Relaxed structures: amorphous Al0.6Y0.4O0.91N0.39 on 4H-SiC

The learned potential PET-MAD made the insulator by melting and quenching. DFT then relaxed each cell, the stacks only partly.

A periodic stack with two interfaces, and hydrogen caps where the channel is cut (Al29C120H24N22O51Si120Y19), relaxed in r2SCAN:
385
Lattice="9.2284 5.328 0 -9.2284 5.328 0 0 0 46.0104" pbc="T T T"
Si -1.558 2.654 0.037
Si 1.531 2.67 0.015
Si -6.184 5.313 0.03
Si -3.143 5.323 0.042
Si -4.6 7.992 0.032
Si -0.02 5.306 0.084
Si 3.057 5.345 0.084
C -1.56 9.748 0.536
C -0.012 1.77 0.645
C 3.078 1.778 0.591
C -4.654 4.42 0.638
C -1.577 4.436 0.631
C 4.614 4.442 0.628
C -3.085 7.104 0.638
C -0.013 7.091 0.611
C 3.05 7.118 0.627
C 6.117 7.104 0.561
C 1.497 9.763 0.618
C 1.528 4.439 0.67
Si -0.001 1.77 2.521
Si -4.623 4.431 2.515
Si -1.547 4.439 2.524
Si 1.536 4.441 2.538
Si 4.621 4.44 2.52
Si -6.15 7.104 2.51
Si -3.074 7.107 2.515
Si -0.001 7.104 2.505
Si 3.07 7.113 2.509
Si 6.142 7.102 2.488
Si -1.543 9.761 2.475
Si 1.529 9.763 2.508
C -1.538 0.888 3.142
C 1.538 0.888 3.142
C -6.152 3.552 3.142
C -3.076 3.552 3.142
C 0 3.552 3.142
C 3.076 3.552 3.142
C 6.152 3.552 3.142
C -4.614 6.216 3.142
C -1.538 6.216 3.142
C 1.538 6.216 3.142
C 4.614 6.216 3.142
C 0 8.88 3.142
Si -1.538 0.888 5.036
Si 1.538 0.888 5.036
Si -6.152 3.552 5.036
Si -3.076 3.552 5.036
Si 0 3.552 5.036
Si 3.076 3.552 5.036
Si 6.152 3.552 5.036
Si -4.614 6.216 5.036
Si -1.538 6.216 5.036
Si 1.538 6.216 5.036
Si 4.614 6.216 5.036
Si 0 8.88 5.036
C -3.076 1.776 5.666
C 0 1.776 5.666
C 3.076 1.776 5.666
C -7.69 4.44 5.666
C -4.614 4.44 5.666
C -1.538 4.44 5.666
C 1.538 4.44 5.666
C 4.614 4.44 5.666
C 7.69 4.44 5.666
C -3.076 7.104 5.666
C 0 7.104 5.666
C 3.076 7.104 5.666
Si -3.076 1.776 7.554
Si 0 1.776 7.554
Si 3.076 1.776 7.554
Si -7.69 4.44 7.554
Si -4.614 4.44 7.554
Si -1.538 4.44 7.554
Si 1.538 4.44 7.554
Si 4.614 4.44 7.554
Si 7.69 4.44 7.554
Si -3.076 7.104 7.554
Si 0 7.104 7.554
Si 3.076 7.104 7.554
C 0 0 8.178
C -4.614 2.664 8.178
C -1.538 2.664 8.178
C 1.538 2.664 8.178
C 4.614 2.664 8.178
C -6.152 5.328 8.178
C -3.076 5.328 8.178
C 0 5.328 8.178
C 3.076 5.328 8.178
C 6.152 5.328 8.178
C -1.538 7.992 8.178
C 1.538 7.992 8.178
Si 0 0 10.071
Si -4.614 2.664 10.071
Si -1.538 2.664 10.071
Si 1.538 2.664 10.071
Si 4.614 2.664 10.071
Si -6.152 5.328 10.071
Si -3.076 5.328 10.071
Si 0 5.328 10.071
Si 3.076 5.328 10.071
Si 6.152 5.328 10.071
Si -1.538 7.992 10.071
Si 1.538 7.992 10.071
C -3.076 1.776 10.702
C 0 1.776 10.702
C 3.076 1.776 10.702
C -7.69 4.44 10.702
C -4.614 4.44 10.702
C -1.538 4.44 10.702
C 1.538 4.44 10.702
C 4.614 4.44 10.702
C 7.69 4.44 10.702
C -3.076 7.104 10.702
C 0 7.104 10.702
C 3.076 7.104 10.702
H -3.076 1.776 11.772
H 0 1.776 11.772
H 3.076 1.776 11.772
H -7.69 4.44 11.772
H -4.614 4.44 11.772
H -1.538 4.44 11.772
H 1.538 4.44 11.772
H 4.614 4.44 11.772
H 7.69 4.44 11.772
H -3.076 7.104 11.772
H 0 7.104 11.772
H 3.076 7.104 11.772
H -3.076 1.776 15.632
H 0 1.776 15.632
H 3.076 1.776 15.632
H -7.69 4.44 15.632
H -4.614 4.44 15.632
H -1.538 4.44 15.632
H 1.538 4.44 15.632
H 4.614 4.44 15.632
H 7.69 4.44 15.632
H -3.076 7.104 15.632
H 0 7.104 15.632
H 3.076 7.104 15.632
C -3.076 1.776 16.702
C 0 1.776 16.702
C 3.076 1.776 16.702
C -7.69 4.44 16.702
C -4.614 4.44 16.702
C -1.538 4.44 16.702
C 1.538 4.44 16.702
C 4.614 4.44 16.702
C 7.69 4.44 16.702
C -3.076 7.104 16.702
C 0 7.104 16.702
C 3.076 7.104 16.702
Si 0 0 17.333
Si -4.614 2.664 17.333
Si -1.538 2.664 17.333
Si 1.538 2.664 17.333
Si 4.614 2.664 17.333
Si -6.152 5.328 17.333
Si -3.076 5.328 17.333
Si 0 5.328 17.333
Si 3.076 5.328 17.333
Si 6.152 5.328 17.333
Si -1.538 7.992 17.333
Si 1.538 7.992 17.333
C 0 0 19.227
C -4.614 2.664 19.227
C -1.538 2.664 19.227
C 1.538 2.664 19.227
C 4.614 2.664 19.227
C -6.152 5.328 19.227
C -3.076 5.328 19.227
C 0 5.328 19.227
C 3.076 5.328 19.227
C 6.152 5.328 19.227
C -1.538 7.992 19.227
C 1.538 7.992 19.227
Si -3.076 1.776 19.85
Si 0 1.776 19.85
Si 3.076 1.776 19.85
Si -7.69 4.44 19.85
Si -4.614 4.44 19.85
Si -1.538 4.44 19.85
Si 1.538 4.44 19.85
Si 4.614 4.44 19.85
Si 7.69 4.44 19.85
Si -3.076 7.104 19.85
Si 0 7.104 19.85
Si 3.076 7.104 19.85
C -3.076 1.776 21.738
C 0 1.776 21.738
C 3.076 1.776 21.738
C -7.69 4.44 21.738
C -4.614 4.44 21.738
C -1.538 4.44 21.738
C 1.538 4.44 21.738
C 4.614 4.44 21.738
C 7.69 4.44 21.738
C -3.076 7.104 21.738
C 0 7.104 21.738
C 3.076 7.104 21.738
Si -1.538 0.888 22.369
Si 1.538 0.888 22.369
Si -6.152 3.552 22.369
Si -3.076 3.552 22.369
Si 0 3.552 22.369
Si 3.076 3.552 22.369
Si 6.152 3.552 22.369
Si -4.614 6.216 22.369
Si -1.538 6.216 22.369
Si 1.538 6.216 22.369
Si 4.614 6.216 22.369
Si 0 8.88 22.369
C -1.538 0.888 24.262
C 1.538 0.888 24.262
C -6.152 3.552 24.262
C -3.076 3.552 24.262
C 0 3.552 24.262
C 3.076 3.552 24.262
C 6.152 3.552 24.262
C -4.614 6.216 24.262
C -1.538 6.216 24.262
C 1.538 6.216 24.262
C 4.614 6.216 24.262
C 0 8.88 24.262
Si -1.532 9.767 24.85
Si -3.073 1.78 24.894
Si -0.006 1.776 24.875
Si -7.682 4.439 24.873
Si -4.615 4.433 24.924
Si -1.539 4.447 24.905
Si 1.535 4.439 24.91
Si 4.625 4.445 24.901
Si -6.15 7.103 24.915
Si -3.065 7.104 24.903
Si 0.001 7.101 24.895
Si 3.084 7.093 24.903
C -7.661 4.437 26.743
C -1.494 9.772 26.698
C -3.047 1.788 26.781
C -0.012 1.769 26.753
C 1.533 4.428 26.817
C -1.534 4.464 26.79
C 4.665 4.455 26.795
C -3.036 7.112 26.799
C 0.021 7.108 26.784
C 3.103 7.066 26.79
C -4.609 4.423 26.862
C -6.138 7.11 26.865
Si -9.203 5.316 27.31
Si 1.49 2.647 27.39
Si -1.528 2.701 27.417
Si -6.161 5.307 27.438
Si -0.003 5.349 27.447
Si 6.255 5.34 27.357
Si -4.548 8.018 27.419
Si -1.487 8.04 27.387
Si 1.579 7.967 27.375
Si -3.057 5.342 27.47
Si 3.091 5.288 27.458
Si 4.637 7.934 27.456
O -1.445 2.796 29.036
O 6.54 5.36 28.991
O 1.645 8.062 28.979
O -1.457 8.285 29.022
O 0.088 10.517 28.972
O 1.305 2.502 29.057
O 3.152 5.145 29.073
O -3.135 5.416 29.104
O -0.05 5.394 29.066
O 4.702 7.805 29.108
O -4.46 8.037 29.057
O -6.329 5.229 29.164
Al 1.437 9.55 29.814
Al -0.136 2.637 30.143
Al -1.298 9.89 30.108
Y 4.843 5.758 30.289
Y 3.067 2.348 30.359
Y -4.593 4.241 30.467
Y -2.755 7.295 30.47
Al 0.085 5.57 30.756
O -0.877 1.273 31.141
N 0.258 9.258 31.218
O 6.567 4.163 31.299
O -4.525 6.348 31.305
N 0.66 3.855 31.463
O 1.498 6.363 31.523
O 3.717 4.079 31.644
O -1.28 6.199 31.651
N -6.186 3.584 31.906
Al 2.206 4.831 32.126
Al 1.41 8.065 32.139
O 2.11 1.435 32.152
O -2.043 3.641 32.333
Al -2.121 1.858 32.365
N 5.428 6.587 32.423
Y -8.694 5.572 32.635
Al -0.364 3.523 32.984
Y 5.362 4.478 33.27
Y -5.255 6.51 33.331
Y -2.239 5.559 33.557
O 2.727 5.358 33.747
O -3.097 7.629 33.678
Y 4.124 8.038 33.685
N -0.786 1.808 33.818
N 1.054 7.873 34.049
N -4.245 4.773 34.125
N -0.058 4.672 34.449
Al 1.28 6.021 34.493
O 2.985 2.325 34.899
Y -1.194 8.525 34.998
Al -1.896 1.309 35.33
N 6.676 4.906 35.285
Y 0.926 2.643 35.459
O -3.33 2.251 35.697
Al 1.703 8.223 35.825
Al -4.401 4.553 35.915
O 1.462 6.388 36.249
N 3.473 8.542 36.18
O -0.579 1.538 36.574
Al 3.569 2.375 36.568
N -1.543 7.199 36.6
Y -0.685 5.218 36.739
N -2.83 4.82 36.85
N 0.664 9.375 36.82
O -5.161 6.006 36.873
O 5.168 2.996 36.976
Al 6.001 4.621 37.079
Al 4.774 7.464 37.078
Al -3.243 6.69 37.227
N 2.098 3.103 37.376
O 4.569 5.72 37.438
Al -0.176 0.249 37.747
Y 2.406 5.234 38.101
Y -6.537 4.379 38.203
N 7.451 4.752 38.325
Y -0.463 8.048 38.438
Al -3.127 4.467 38.639
N -4.443 3.128 38.685
O 0.148 5.797 38.668
O -3.207 6.274 38.987
N 1.121 0.74 39.094
Al 2.057 2.362 39.182
O 1.293 8.713 39.598
O -2.185 3.804 39.969
N 2.08 4.121 40.002
Al 6.875 4.891 40.104
O -5.659 7.314 40.099
Al -3.596 2.624 40.296
N 5.597 3.646 40.366
Al -3.869 7.158 40.396
Al -8.34 4.847 40.561
Al 3.788 3.806 40.71
Y -0.02 4.698 40.656
O 6.424 6.477 40.834
O 8.433 4.873 41.16
O -4.817 2.863 41.562
N -3.589 6.284 41.945
O -7.308 4.725 42.012
O -0.308 3.001 42.108
O 0.679 6.301 42.061
O 3.874 4.858 42.151
Y -1.503 1.093 42.648
Y 2.978 6.888 42.703
Y -4.831 4.669 42.781
Al -3.084 6.963 43.508
Al 0.012 6.912 43.567
Al 0.038 3.513 43.715
Al 4.547 4.46 43.693
Al 1.428 9.813 43.66
N -1.542 7.657 44.185
N 1.412 8.008 44.209
O 0.014 0.033 44.302
O 4.803 2.79 44.338
O 6.037 5.314 44.256
O 4.412 8.053 44.282
O -1.407 2.675 44.407
O 1.445 2.791 44.415
O -6.342 5.237 44.405
O 0.003 5.211 44.403
O -3.351 5.424 44.437
O 3.199 5.339 44.464
Si 6.142 5.334 45.947
Si -1.548 7.934 45.884
Si 4.554 8 45.906
Si 9.196 5.343 45.987
Si 1.515 7.98 45.956
